Relaxed surfaces of Hg3BeS4 (Pmn21)

Miller indices refer to the conventional cell with roughly a = 7.9 Å, b = 6.9 Å, c = 6.5 Å. A slab's termination, or an adsorbate's site, needn't be the most stable one. Unless it was free, the lattice is the bulk crystal's, which may come from another functional.

A (110) slab (4 Be, 12 Hg and 16 S atoms), relaxed in r2SCAN+rVV10:
32
Lattice="6.5483 0 0 0 10.4345 0 0 0 23.448" pbc="T T F"
S 0.824 10.158 7.095
S 4.098 7.045 7.599
Hg 2.965 9.184 7.578
Hg 6.24 8.119 7.716
S 0.705 2.81 8.202
S 4.534 0.729 8.637
Hg 3.062 2.711 8.74
Be 0.138 0.894 8.755
S 1.27 6.66 9.352
Be 3.384 6.607 9.558
Hg 0.107 4.454 9.981
S 4.089 4.666 10.003
S 0.827 0.12 10.624
Hg 3.418 10.392 10.866
S 4.11 7.939 11.035
Hg 0.137 8.068 11.119
Hg 3.411 3.897 12.329
S 0.836 4.026 12.413
Hg 0.144 1.573 12.582
S 4.101 1.411 12.824
S 0.814 7.3 13.445
Hg 3.381 7.512 13.467
Be 0.11 5.359 13.89
S 4.544 5.306 14.096
Be 3.412 0.637 14.693
Hg 6.336 9.255 14.708
S 1.26 0.802 14.81
S 3.98 9.156 15.246
Hg 2.966 3.847 15.732
S 0.824 4.92 15.849
Hg 6.239 2.781 15.87
S 4.099 1.807 16.353

A (012) slab (8 Be, 24 Hg and 32 S atoms), relaxed in r2SCAN+rVV10 with the first 24 atoms held:
64
Lattice="7.8699 0 0 0 15.1873 0 0 0 25.3242" pbc="T T F"
Hg 1.99 11.757 10.617
Hg 5.88 11.757 10.617
S 3.935 13.402 10.701
S 1.741 4.533 11.275
S 6.129 4.533 11.275
S 0 13.197 11.298
Hg 1.945 2.012 11.645
Hg 5.925 2.012 11.645
Hg 0 8.542 12.207
Be 3.935 8.697 12.157
S 2.194 9.885 12.346
S 5.676 9.885 12.346
S 0 1.044 12.978
Hg 3.935 14.274 13.097
S 3.935 1.637 13.194
Be 0 14.138 13.186
Hg 1.99 5.575 13.571
Hg 5.88 5.575 13.571
S 3.935 7.221 13.655
S 1.741 13.538 14.229
S 6.129 13.538 14.229
S 0 7.015 14.252
Hg 1.945 11.017 14.599
Hg 5.925 11.017 14.599
Hg 2.109 13.607 6.925
S 7.619 13.328 6.956
S 4.31 14.184 7.199
S 3.846 4.409 7.564
Be 7.564 11.492 7.819
Hg 2.011 2.885 8.245
Hg 5.838 3.084 8.16
S 0.03 4.408 8.18
S 5.753 10.726 8.221
S 1.592 10.843 8.18
Hg 6.493 8.646 9.08
Hg 2.353 8.803 9.136
Be 3.977 14.839 9.089
Hg 7.685 14.612 9.168
S 2.118 0.751 9.426
S 5.662 0.923 9.415
Hg 3.906 5.171 9.976
S 0.246 7.194 10.029
Be 7.862 5.065 10.16
S 4.138 7.717 10.273
Be 3.932 2.38 15.182
S 2.119 3.528 15.212
S 5.746 3.528 15.212
Hg 7.869 1.649 15.328
S 0.001 10.073 15.931
S 3.935 10.591 16.072
Be 0 8.018 16.198
Hg 3.934 8.044 16.199
S 3.936 1.087 16.748
Hg 1.936 5.321 16.7
Hg 5.93 5.321 16.698
Hg 2.059 14.63 16.73
Hg 5.811 14.623 16.712
S 1.709 7.517 17.439
S 6.16 7.517 17.438
S 7.866 0.769 17.524
Be 3.933 11.879 17.62
Hg 7.866 11.959 17.851
S 2.256 12.679 18.402
S 5.609 12.683 18.401

A (100) slab (4 Be, 12 Hg and 16 S atoms), relaxed in r2SCAN+rVV10 with the first 16 atoms held:
32
Lattice="6.5483 0 0 0 6.8515 0 0 0 28.1384" pbc="T T F"
S 0.745 2.184 11.005
Hg 6.54 4.618 11.209
Hg 3.266 2.233 11.253
S 4.019 4.668 11.457
S 4.052 0.785 13.199
Hg 0.041 1.032 13.199
S 1.228 5.624 13.199
Be 3.336 5.659 13.199
S 4.019 4.668 14.94
Hg 3.266 2.233 15.144
Hg 6.54 4.618 15.188
S 0.745 2.184 15.392
Be 0.062 1.193 17.133
S 4.502 1.228 17.133
Hg 3.315 5.82 17.133
S 0.778 6.066 17.133
S 3.992 4.933 7.014
S 0.717 2.027 7.443
Hg 2.995 2.814 7.679
Hg 6.227 4.221 7.681
S 4.475 1.303 9.193
S 0.745 6.031 9.213
Be 0.057 1.186 9.251
Hg 3.298 5.898 9.304
S 0.762 2.132 18.881
Hg 3.294 2.22 19.195
Hg 0.151 4.564 19.152
S 4.085 4.682 19.311
Be 3.149 6.005 20.565
Hg 6.316 0.536 20.715
S 3.973 0.872 21.237
S 1.3 5.546 21.21

A (120) slab (8 Be, 24 Hg and 32 S atoms), relaxed in r2SCAN+rVV10:
64
Lattice="6.5483 0 0 0 17.1664 0 0 0 27.6767" pbc="T T F"
S 4.089 4.015 7.12
Hg 6.186 5.077 7.545
S 0.821 7.169 7.534
Hg 2.935 6.054 7.698
S 3.977 0.991 8.506
S 1.269 3.19 8.736
Be 3.4 2.96 8.868
Hg 6.284 1.291 9.12
S 4.52 7.686 9.275
Be 0.121 7.802 9.457
S 0.69 9.794 9.516
Hg 3.064 9.568 9.956
S 3.985 14.125 10.168
Hg 3.406 16.564 10.373
S 4.14 3.896 10.633
Hg 6.264 14.671 10.719
S 0.86 16.884 10.798
Hg 0.189 4.093 10.95
S 0.822 6.554 11.044
Hg 3.408 6.282 11.162
Hg 0.091 10.726 11.744
S 4.088 11.09 11.71
S 1.262 13.047 11.883
Be 3.374 13.109 11.889
S 4.556 0.428 12.548
Be 0.117 0.479 12.627
Hg 3.331 2.625 12.694
S 0.802 2.48 12.836
Hg 0.055 7.29 13.398
S 4.07 7.107 13.466
Hg 3.389 9.655 13.669
S 4.107 13.84 13.739
S 0.833 9.669 13.938
Hg 0.114 13.854 14.007
S 0.796 16.402 14.211
Hg 3.329 16.218 14.278
S 4.077 3.863 14.841
Hg 0.057 3.717 14.983
Be 3.392 5.863 15.05
S 1.281 5.914 15.129
Be 0.1 10.4 15.788
S 4.536 10.462 15.793
Hg 3.366 12.783 15.932
S 0.814 12.419 15.967
Hg 0.134 0.061 16.515
S 4.096 16.955 16.633
Hg 3.464 2.25 16.727
S 4.135 6.624 16.878
S 0.866 2.446 17.043
Hg 2.99 8.838 16.957
Hg 0.132 6.945 17.304
S 0.711 9.384 17.509
Hg 6.338 13.941 17.721
S 3.964 13.715 18.16
Be 3.395 15.707 18.219
S 1.246 15.823 18.402
Hg 3.01 5.052 18.557
Be 0.126 3.382 18.809
S 4.543 3.153 18.941
S 0.703 5.352 19.171
Hg 6.209 0.289 19.979
Hg 2.912 1.265 20.132
S 4.096 16.339 20.143
S 0.815 2.328 20.557

A (212) slab (10 Be, 30 Hg and 40 S atoms), relaxed in r2SCAN+rVV10 with the first 37 atoms held:
80
Lattice="10.238 0 0 -4.1884 14.5983 0 0 0 28.211" pbc="T T F"
Hg -0.56 5.639 11.718
Hg 2.431 12.929 11.691
Hg 8.118 1.847 11.795
Be 0.891 9.303 11.755
S -3.326 13.13 12.095
S 4.235 5.931 12.366
S 5.552 9.11 12.412
Hg 4.559 3.401 12.54
Hg -2.688 10.69 12.513
Hg -1.19 14.508 12.507
S 2.24 2.346 12.584
Be 6.01 7.064 12.577
S 0.433 7.636 12.953
S 1.793 10.798 12.951
S -0.884 3.599 13.223
S 7.359 0.041 13.431
Be 0.891 2.872 14.117
Hg 2.431 6.497 14.054
Hg 5.49 13.806 14.08
Hg 3.929 10.014 14.157
S 6.912 6.699 14.457
S 0.046 14.098 14.729
S 5.552 2.679 14.774
Be 6.01 0.633 14.94
Hg 7.55 4.259 14.876
Hg -1.19 8.077 14.869
S -1.949 10.513 14.946
Hg 0.371 11.568 14.903
S 0.433 1.205 15.316
S 1.793 4.367 15.314
S 5.165 11.766 15.585
S 3.17 8.208 15.793
Hg 2.431 0.066 16.416
Hg 5.49 7.375 16.443
Hg 3.929 3.583 16.52
Be 6.94 11.039 16.48
S 6.912 0.267 16.82
Hg 2.056 0.41 8.228
S -3.208 12.899 8.441
S 3.387 2.289 8.556
S 0.742 5.069 9.616
Hg -1.131 12.456 9.638
Be 4.719 1.501 9.842
S 9.582 0.954 9.929
S 4.138 12.464 9.906
S 2.064 8.765 10.079
Be 5.881 13.554 10.238
Hg 1.087 2.706 10.279
Hg -2.018 8.217 10.482
S 0.462 14.127 10.527
S 6.032 2.787 10.613
Hg 2.595 6.357 10.555
Hg 4.05 10.121 10.555
S -0.801 10.209 10.806
S 7.137 6.237 10.942
Hg 9.001 1.779 17.028
S 0.082 7.621 17.025
S 1.177 10.883 17.184
Hg 0.414 4.998 17.329
Be 1.784 8.913 17.322
Hg 3.23 12.215 17.346
S 8.196 4.174 17.408
S -2.194 12.472 17.621
S 6.616 9.348 17.706
S 5.053 5.343 17.939
S 3.2 1.756 18.189
Hg 5.78 1.555 18.545
Hg -1.559 7.349 18.746
Hg 6.146 12.814 18.936
Hg 4.566 9.734 18.959
Be 6.772 4.821 19.088
Hg 3.025 6.223 19.14
Be 1.643 2.621 19.151
S 2.437 8.582 19.309
S 0.188 1.233 19.435
S 1.275 4.504 19.681
S 4.052 12.249 19.805
Hg 8.518 2.344 20.205
S 7.349 6.307 20.319
S 6.303 3.133 20.354

A (101) slab (12 Be, 36 Hg and 48 S atoms), relaxed in r2SCAN+rVV10 with the first 36 atoms held:
96
Lattice="10.238 0 0 0 13.703 0 0 0 29.2411" pbc="T T F"
Hg 8.118 1.032 12.104
Hg 2.999 5.82 12.104
Hg 8.118 7.883 12.104
Hg 2.999 12.671 12.104
S 2.24 1.228 13.016
S 7.359 5.624 13.016
S 2.24 8.079 13.016
S 7.359 12.475 13.016
Hg 4.559 2.233 13.339
Hg 9.678 4.618 13.339
Hg 4.559 9.085 13.339
Hg 9.678 11.47 13.339
S 9.354 2.184 14.048
S 4.235 4.668 14.048
S 9.354 9.035 14.048
S 4.235 11.519 14.048
Be 0.891 1.193 14.637
Be 6.01 5.659 14.637
Be 0.891 8.044 14.637
Be 6.01 12.51 14.637
S 5.552 0.785 15.187
S 0.433 6.066 15.187
S 5.552 7.637 15.187
S 0.433 12.918 15.187
Hg 7.55 2.233 15.827
Hg 2.431 4.618 15.827
Hg 7.55 9.085 15.827
Hg 2.431 11.47 15.827
S 1.793 2.184 16.276
S 6.912 4.668 16.276
S 1.793 9.035 16.276
S 6.912 11.519 16.276
Hg 3.929 1.032 17.137
Hg 9.048 5.82 17.137
Hg 3.929 7.883 17.137
Hg 9.048 12.671 17.137
S 0.816 5.198 7.66
S 5.935 8.505 7.66
S 6.318 1.345 7.773
S 1.199 12.358 7.773
Hg 2.285 0.672 8.126
Hg 7.404 13.031 8.126
Hg 2.866 5.597 8.601
Hg 7.985 8.106 8.601
S 8.161 4.8 8.83
S 3.042 8.903 8.83
Hg 8.543 2.434 8.879
Hg 3.424 11.269 8.879
S 3.471 2.469 9.035
S 8.59 11.234 9.035
Be 10.062 5.489 9.411
Be 4.943 8.214 9.411
Be 5.141 1.278 9.535
Be 0.022 12.425 9.535
S 4.607 6.177 10.109
S 9.726 7.526 10.109
S 9.836 0.769 10.154
S 4.717 12.934 10.154
Hg 6.644 4.667 10.775
Hg 1.525 9.036 10.775
Hg 1.678 2.4 10.861
Hg 6.797 11.303 10.861
S 0.791 4.705 11.214
S 5.91 8.998 11.214
S 6.007 2.188 11.25
S 0.888 11.515 11.25
S 8.189 1.219 18.097
S 3.21 5.608 18.075
S 8.329 8.095 18.075
S 3.07 12.484 18.097
Hg 0.447 1.801 18.352
Hg 5.605 4.628 18.395
Hg 0.486 9.075 18.395
Hg 5.566 11.902 18.352
S 0.134 4.582 18.95
S 5.253 9.121 18.95
S 5.103 2.192 19.055
S 10.222 11.511 19.055
Be 1.799 5.595 19.726
Be 6.918 8.108 19.726
Be 6.868 1.173 19.898
Be 1.749 12.53 19.898
S 6.745 6.07 20.281
S 1.626 7.633 20.281
S 1.144 0.753 20.487
Hg 3.044 2.276 20.458
Hg 8.799 3.627 20.458
Hg 3.68 10.076 20.458
Hg 8.163 11.427 20.458
S 6.263 12.95 20.487
Hg 4.664 5.483 21.201
Hg 9.783 8.22 21.201
S 2.511 4.591 21.468
S 7.63 9.112 21.468
S 7.345 2.241 21.569
S 2.226 11.462 21.569

A (101) slab (16 Be, 48 Hg and 64 S atoms), relaxed in r2SCAN+rVV10 with the first 36 atoms held:
128
Lattice="10.238 0 0 0 13.703 0 0 0 34.2748" pbc="T T F"
Be 0.891 1.193 14.637
Be 6.01 5.659 14.637
Be 0.891 8.044 14.637
Be 6.01 12.51 14.637
S 5.552 0.785 15.187
S 0.433 6.066 15.187
S 5.552 7.637 15.187
S 0.433 12.918 15.187
Hg 7.55 2.233 15.827
Hg 2.431 4.618 15.827
Hg 7.55 9.085 15.827
Hg 2.431 11.47 15.827
S 1.793 2.184 16.276
S 6.912 4.668 16.276
S 1.793 9.035 16.276
S 6.912 11.519 16.276
Hg 3.929 1.032 17.137
Hg 9.048 5.82 17.137
Hg 3.929 7.883 17.137
Hg 9.048 12.671 17.137
S 8.289 1.228 18.05
S 3.17 5.624 18.05
S 8.289 8.079 18.05
S 3.17 12.475 18.05
Hg 0.371 2.233 18.373
Hg 5.49 4.618 18.373
Hg 0.371 9.085 18.373
Hg 5.49 11.47 18.373
S 5.165 2.184 19.082
S 0.046 4.668 19.082
S 5.165 9.035 19.082
S 0.046 11.519 19.082
Be 6.94 1.193 19.671
Be 1.821 5.659 19.671
Be 6.94 8.044 19.671
Be 1.821 12.51 19.671
S 0.825 5.176 7.647
S 5.944 8.527 7.647
S 6.343 1.32 7.778
S 1.224 12.383 7.778
Hg 2.314 0.694 8.149
Hg 7.433 13.009 8.149
Hg 2.869 5.597 8.586
Hg 7.988 8.106 8.586
S 8.172 4.792 8.814
S 3.053 8.911 8.814
Hg 8.566 2.427 8.863
Hg 3.447 11.276 8.863
S 3.515 2.476 9.067
S 8.634 11.227 9.067
Be 10.074 5.472 9.398
Be 4.955 8.231 9.398
Be 5.178 1.267 9.548
Be 0.059 12.436 9.548
S 9.884 0.788 10.144
S 4.624 6.181 10.077
S 9.743 7.522 10.077
S 4.765 12.915 10.144
Hg 6.614 4.603 10.723
Hg 1.495 9.1 10.723
Hg 1.738 2.423 10.915
Hg 6.857 11.28 10.915
S 0.803 4.715 11.206
S 5.922 8.988 11.206
S 6.067 2.145 11.266
S 0.948 11.558 11.266
Hg 8.255 1.041 12.129
Hg 3.039 5.878 12.078
Hg 8.158 7.825 12.078
Hg 3.136 12.662 12.129
S 2.278 1.191 13.028
S 7.3 5.597 12.977
S 2.181 8.106 12.977
S 7.397 12.512 13.028
Hg 4.606 2.248 13.338
Hg 9.663 4.677 13.31
Hg 4.544 9.026 13.31
Hg 9.725 11.455 13.338
S 4.219 4.675 14.026
S 9.338 9.028 14.026
S 9.384 2.224 14.068
S 4.265 11.479 14.068
S 1.398 0.793 20.199
S 6.5 6.066 20.227
S 1.381 7.637 20.227
S 6.517 12.91 20.199
Hg 8.521 4.673 20.929
Hg 3.402 9.03 20.929
Hg 3.449 2.169 20.959
Hg 8.568 11.534 20.959
S 7.819 2.197 21.287
S 2.816 4.669 21.257
S 7.935 9.034 21.257
S 2.7 11.506 21.287
Hg 9.976 1.028 22.106
Hg 4.857 12.675 22.106
Hg 4.896 5.887 22.228
Hg 10.015 7.816 22.228
S 4.047 1.188 23.192
S 9.324 5.563 23.163
S 4.205 8.14 23.163
S 9.166 12.515 23.192
Hg 6.57 1.786 23.397
Hg 1.546 4.593 23.394
Hg 6.665 9.11 23.394
Hg 1.451 11.917 23.397
S 6.214 4.575 23.999
S 1.095 9.128 23.999
S 0.932 2.18 24.054
S 6.051 11.523 24.054
Be 7.874 5.583 24.789
Be 2.755 8.12 24.789
Be 2.67 1.173 24.95
Be 7.789 12.53 24.95
S 2.594 6.072 25.308
S 7.713 7.631 25.308
S 7.217 0.764 25.549
Hg 9.136 2.276 25.481
Hg 4.632 3.621 25.5
Hg 9.751 10.082 25.5
Hg 4.017 11.427 25.481
S 2.098 12.939 25.549
Hg 0.519 5.461 26.223
Hg 5.638 8.242 26.223
S 8.603 4.582 26.522
S 3.484 9.121 26.522
S 3.145 2.264 26.607
S 8.264 11.439 26.607

A (010) slab (4 Be, 12 Hg and 16 S atoms), relaxed in r2SCAN+rVV10:
32
Lattice="6.5483 0 0 0 7.8699 0 0 0 25.4584" pbc="T T F"
S 3.976 2.246 6.908
S 3.976 5.624 6.908
Hg 6.244 1.991 7.666
Hg 6.244 5.879 7.666
Hg 3.431 0 7.887
S 1.251 3.935 8.116
Be 3.39 3.935 8.054
S 0.893 0 8.592
S 4.124 3.935 10.047
S 4.546 0 10.384
Hg 0.133 3.935 10.513
Be 0.095 0 10.565
Hg 3.298 1.942 11.39
Hg 3.298 5.928 11.39
S 0.784 1.726 11.582
S 0.784 6.144 11.582
S 4.059 2.209 13.877
S 4.059 5.66 13.877
Hg 0.024 1.993 14.068
Hg 0.024 5.877 14.068
Hg 3.408 0 14.945
Be 3.369 3.935 14.894
S 1.271 3.935 15.074
S 0.85 0 15.412
S 4.168 3.935 16.866
S 4.525 0 17.342
Be 0.116 0 17.405
Hg 0.156 3.935 17.571
Hg 2.97 1.944 17.793
Hg 2.97 5.926 17.793
S 0.702 1.689 18.55
S 0.702 6.181 18.55

A (102) slab (8 Be, 24 Hg and 32 S atoms), relaxed in r2SCAN+rVV10 with the first 24 atoms held:
64
Lattice="6.8515 0 0 0 17.0476 0 0 0 26.0088" pbc="T T F"
Hg 4.618 7.989 11.005
S 0.785 14.374 10.966
Hg 2.233 16.471 10.988
S 5.624 5.677 11.381
S 4.668 15.994 11.604
Hg 5.82 1.242 11.797
S 2.184 7.888 11.778
Be 1.193 9.758 11.817
Hg 2.233 3.098 12.516
S 6.066 9.483 12.477
Hg 4.618 11.58 12.499
S 1.228 0.786 12.893
S 2.184 11.103 13.116
S 4.668 2.997 13.29
Be 5.659 4.867 13.328
Hg 1.032 13.399 13.309
S 0.785 4.592 13.989
Hg 2.233 6.69 14.011
Hg 4.618 15.255 14.028
S 5.624 12.943 14.404
S 4.668 6.212 14.627
Hg 5.82 8.508 14.82
S 2.184 15.154 14.801
Be 1.193 17.024 14.84
S 2.696 13.742 6.874
S 4.536 5.803 7.119
Hg 0.827 14.906 7.627
S 0.796 6.577 7.769
Be 5.742 7.233 7.817
Hg 2.749 7.872 8.037
S 5.488 15.359 8.324
S 2.164 0.589 8.649
Hg 4.633 0.629 8.628
S 4.853 8.931 8.577
Hg 2.358 12.222 8.649
Hg 4.72 4.589 9.183
Be 1.336 2.295 9.291
S 6.153 2.391 9.467
S 1.366 10.259 9.706
Hg 6.203 11.477 9.695
S 2.343 3.839 10.104
Hg 1.017 6.082 10.293
S 4.475 12.92 10.343
Be 5.703 14.73 10.325
Hg 1.831 10.667 15.548
S 6.07 16.742 15.54
Hg 4.887 2.022 15.594
S 1.236 8.062 15.928
S 2.242 1.487 15.968
S 4.49 10.345 16.175
Be 5.595 12.178 16.404
Hg 0.956 3.825 16.486
Hg 4.514 5.34 17.116
Hg 2.218 13.816 17.1
S 0.617 11.831 17.278
Be 0.936 6.848 17.547
S 5.662 3.153 17.614
Hg 6.048 15.195 17.604
Hg 1.903 0.143 17.838
Hg 5.188 8.809 17.814
S 4.552 13.302 17.82
S 2.191 5.372 18.041
S 6.149 6.916 18.751
S 1.193 15.405 19.126

A (011) slab (6 Be, 18 Hg and 24 S atoms), relaxed in r2SCAN+rVV10 with the first 19 atoms held:
48
Lattice="7.8699 0 0 0 9.4775 0 0 0 28.3418" pbc="T T F"
Hg 1.945 1.609 11.804
Hg 5.925 1.609 11.804
S 3.935 7.185 12.091
Hg 1.99 5.595 12.523
Hg 5.88 5.595 12.523
S 0 7.176 12.722
S 0 1.105 13.373
S 3.935 1.736 13.392
Hg 3.935 8.76 14.095
Be 0 8.658 14.222
S 2.194 4.356 14.75
S 5.676 4.356 14.75
Be 3.935 3.167 14.941
Hg 0 3.036 15.036
S 1.741 8.414 15.4
S 6.129 8.414 15.4
Hg 1.945 6.134 16.538
Hg 5.925 6.134 16.538
S 3.935 2.232 16.824
S 3.891 2.672 7.214
S 0.139 2.805 7.781
Hg 5.929 1.618 8.122
Hg 1.939 6.431 8.229
Hg 2.138 1.405 8.374
S 7.539 6.016 8.479
S 4.213 6.811 8.507
Hg 4.138 4.288 9.174
Be 0.026 4.116 9.425
S 5.612 9.378 9.979
S 2.076 9.161 10.093
Be 3.931 8.101 10.175
Hg 7.556 7.775 10.285
S 1.815 3.924 10.611
S 6.184 3.884 10.677
Hg 5.937 0.811 16.991
Hg 2.042 0.671 17.31
S 0.058 2.263 17.491
S 7.829 5.588 18.088
S 3.93 6.255 18.122
Be 0.038 3.721 19.107
Be 4.032 8.011 19.098
Hg 0.814 7.48 19.254
S 5.928 8.63 19.437
Hg 3.685 3.799 19.58
S 2.443 9.124 19.707
Hg 5.942 1.376 20.145
S 6.081 3.69 20.316
S 1.51 3.546 20.446

A (113) slab (12 Be, 36 Hg and 48 S atoms), relaxed in r2SCAN+rVV10 with the first 34 atoms held:
96
Lattice="10.4345 0 0 3.0621 16.8289 0 0 0 26.0038" pbc="T T F"
Hg 1.532 3.135 10.891
Hg 5.352 11.2 11.092
S 7.587 3.966 11.357
Be 8.25 1.959 11.464
S 2.942 12 11.518
S 6.836 13.232 11.522
Hg 11.931 9.893 11.591
Hg 4.533 0.728 11.908
S 10.214 1.86 12.247
S 3.693 3.111 12.242
Be 8.215 8.716 12.164
S 9.513 10.369 12.242
Hg 3.74 16.288 12.497
Hg 4.498 7.486 12.607
S 6.25 9.347 12.639
S 6.951 0.863 12.703
Hg 10.529 15.204 12.902
Hg 11.288 6.439 13.102
S 6.15 16.035 13.368
S 8.877 7.24 13.528
S 2.337 8.471 13.532
Be 6.813 14.028 13.474
Hg 7.432 5.132 13.601
Hg 3.096 12.796 13.918
Be 3.716 3.956 14.174
S 5.014 5.608 14.253
S 8.777 13.928 14.257
S 12.69 15.18 14.253
Hg 9.675 11.527 14.507
Hg 10.434 2.725 14.618
S 1.752 4.586 14.649
S 5.514 12.932 14.714
Hg 6.03 10.443 14.912
Hg 6.789 1.679 15.113
Hg 10.868 5.215 7.23
S 8.516 4.922 7.376
S 2.611 5.931 7.401
S 7.189 13.688 7.542
S 5.039 3.26 8.019
Be 7.335 11.779 8.047
S 2.577 12.986 8.039
S 9.306 11.334 8.145
Hg 7.516 2.785 8.18
Hg 2.257 10.729 8.408
S 1.853 2.283 8.463
S 5.63 10.7 8.507
Be 3.845 1.777 8.611
Hg 9.271 9.139 9.032
Hg 5.484 14.285 9.01
Hg 0.26 0.592 9.102
Be 2.39 6.643 9.278
Hg 5.561 8.433 9.25
S 11.971 8.651 9.332
Hg 9.272 15.59 9.548
S 7.207 16.811 9.494
S 8.236 0.916 9.567
Hg 9.105 5.382 9.86
Be 12.763 13.465 9.989
S 4.305 6.608 10.217
S 3.6 15.149 10.231
S 7.96 7.663 10.334
Hg 5.165 4.107 10.381
Hg 8.872 12.204 10.545
S 10.772 14.038 10.636
S 1.047 5.647 10.658
S 12.08 11.287 15.358
Be 2.164 9.226 15.503
S 4.375 2.457 15.56
S 8.274 3.712 15.606
Hg 3.243 0.086 15.678
Hg 9.145 7.77 16.066
S 0.623 0.731 16.219
S 4.208 9.018 16.182
S 8.175 10.419 16.274
Be 12.749 15.928 16.256
S 10.713 16.473 16.604
Hg 5.279 6.615 16.687
Hg 8.721 14.552 16.732
S 11.411 8.303 16.874
Hg 1.59 5.873 16.98
Hg 5.245 13.933 17.171
Hg 11.664 12.814 17.353
Be 8.262 4.659 17.637
S 7.584 6.613 17.594
Hg 10.731 2.542 17.706
Hg 4.816 3.674 17.691
S 2.895 14.589 17.725
Hg 5.024 10.468 17.835
Be 8.03 11.702 17.83
S 6.864 15.841 17.78
Hg 7.445 1.402 18.145
S 3.645 5.671 18.414
S 10.191 4.645 18.516
S 9.507 12.889 18.505
S 6.309 12.09 18.886
S 7.004 3.513 19.009

A (111) slab (6 Be, 18 Hg and 24 S atoms), relaxed in r2SCAN+rVV10 with the first 20 atoms held:
48
Lattice="9.4775 0 0 4.5245 9.184 0 0 0 27.5317" pbc="T T F"
Hg 7.868 5.875 11.411
S 7.742 3.352 11.746
S 5.122 1.16 12.012
Hg 3.882 5.466 12.004
S 1.064 0.437 12.336
Hg 10.195 2.989 12.349
Be 6.31 2.553 13.073
S 11.779 7.069 13.2
Hg 3.344 0.025 13.416
S 5.122 4.144 13.807
S 8.373 6.734 13.757
Hg 13.36 8.877 14.055
Be 10.297 6.296 14.485
S 10.542 4.196 14.597
S 7.246 1.582 14.687
Hg 6.441 5.876 15.183
Hg 3.344 3.435 15.467
S 3.217 0.912 15.802
Hg 8.835 3.026 16.061
S 5.122 7.904 16.068
S 9.175 3.593 7.992
Hg 1.074 1.729 8.15
S 6.901 9.143 8.979
Be 10.189 4.716 9.317
S 12.938 8.706 9.417
S 9.432 6.558 9.544
Hg 7.976 1.747 10.025
Hg 3.424 1.741 10.369
Be 5.355 8.482 10.404
S 2.244 4.011 10.528
S 5.584 6.453 10.499
Hg 11.062 7.784 10.899
Hg 5.705 0.686 16.412
S 10.499 7.241 16.388
Be 1.729 0.178 17.131
S 7.252 4.628 17.249
Hg 3.293 6.553 17.374
Hg 8.467 6.726 17.739
S 10.153 1.816 17.886
S 3.717 4.19 17.869
Be 5.673 3.997 18.618
S 6.165 1.885 18.685
S 6.986 8.364 18.921
Hg 8.655 0.379 18.992
Hg 4.21 0.715 19.175
S 12.052 7.731 19.948
Hg 4.416 6.296 20.382
S 6.065 4.706 20.49

A (111) slab (10 Be, 30 Hg and 40 S atoms), relaxed in r2SCAN+rVV10 with the first 20 atoms held:
80
Lattice="9.4775 0 0 4.5245 9.184 0 0 0 35.6449" pbc="T T F"
Hg 3.344 3.435 15.467
S 3.217 0.912 15.802
Hg 8.835 3.026 16.061
S 5.122 7.904 16.068
Hg 5.671 0.549 16.405
S 10.542 7.181 16.392
Be 1.786 0.113 17.129
S 7.255 4.629 17.256
Hg 3.344 6.769 17.472
S 3.848 4.294 17.814
S 10.075 1.704 17.863
Hg 8.835 6.436 18.112
Be 5.772 3.856 18.542
S 6.017 1.756 18.654
S 7.246 8.326 18.744
Hg 1.917 3.436 19.24
Hg 8.297 0.995 19.524
S 12.695 7.655 19.859
Hg 4.311 0.586 20.117
S 10.075 5.464 20.125
S 9.31 3.704 8.029
Hg 1.175 1.824 8.179
S 2.476 0.053 8.997
Be 10.365 4.752 9.368
S 12.962 8.948 9.398
S 9.697 6.651 9.495
Hg 8.033 1.941 10.192
S 5.524 6.566 10.333
Be 5.378 8.629 10.324
Hg 3.533 1.805 10.478
S 2.362 4.056 10.647
Hg 7.837 6.198 11.038
Hg 11.244 7.882 10.969
S 7.73 3.578 11.861
S 5.295 1.069 12.02
Hg 4.156 5.596 12.093
S 1.12 0.462 12.26
Hg 10.252 3.066 12.44
Be 6.32 2.58 13.106
S 11.857 7.071 13.244
Hg 7.972 9.162 13.449
S 8.395 6.675 13.622
S 5.141 4.135 13.876
Hg 13.453 8.936 14.021
Be 10.294 6.331 14.466
S 10.55 4.233 14.65
S 7.269 1.571 14.691
Hg 6.537 5.94 15.182
S 5.998 4.727 20.463
Hg 5.677 7.288 20.501
Be 11.277 6.857 21.175
S 2.724 2.196 21.318
Hg 8.29 4.31 21.501
S 8.771 1.831 21.873
S 10.02 8.39 21.911
Hg 4.387 3.894 22.269
Be 1.231 1.41 22.593
S 12.338 5.934 22.733
S 6.073 8.506 22.723
Hg 6.734 0.989 23.229
Hg 8.339 7.757 23.753
S 8.177 5.149 23.911
S 5.455 2.922 24.325
Hg 4.468 7.304 24.279
Hg 10.698 5.127 24.376
S 1.409 2.408 24.484
Be 6.703 4.388 25.262
S 12.208 8.891 25.272
Hg 3.395 1.496 25.651
Hg 8.849 1.795 25.806
S 5.692 6.046 26.06
S 8.732 8.43 26.116
S 11.193 6.161 26.752
Be 10.754 8.29 26.751
S 7.477 3.457 27.062
Hg 4.152 4.626 27.138
Hg 9.249 4.975 27.235
S 3.069 2.791 28.149
Hg 4.973 1.408 28.524
S 11.174 9.028 28.601
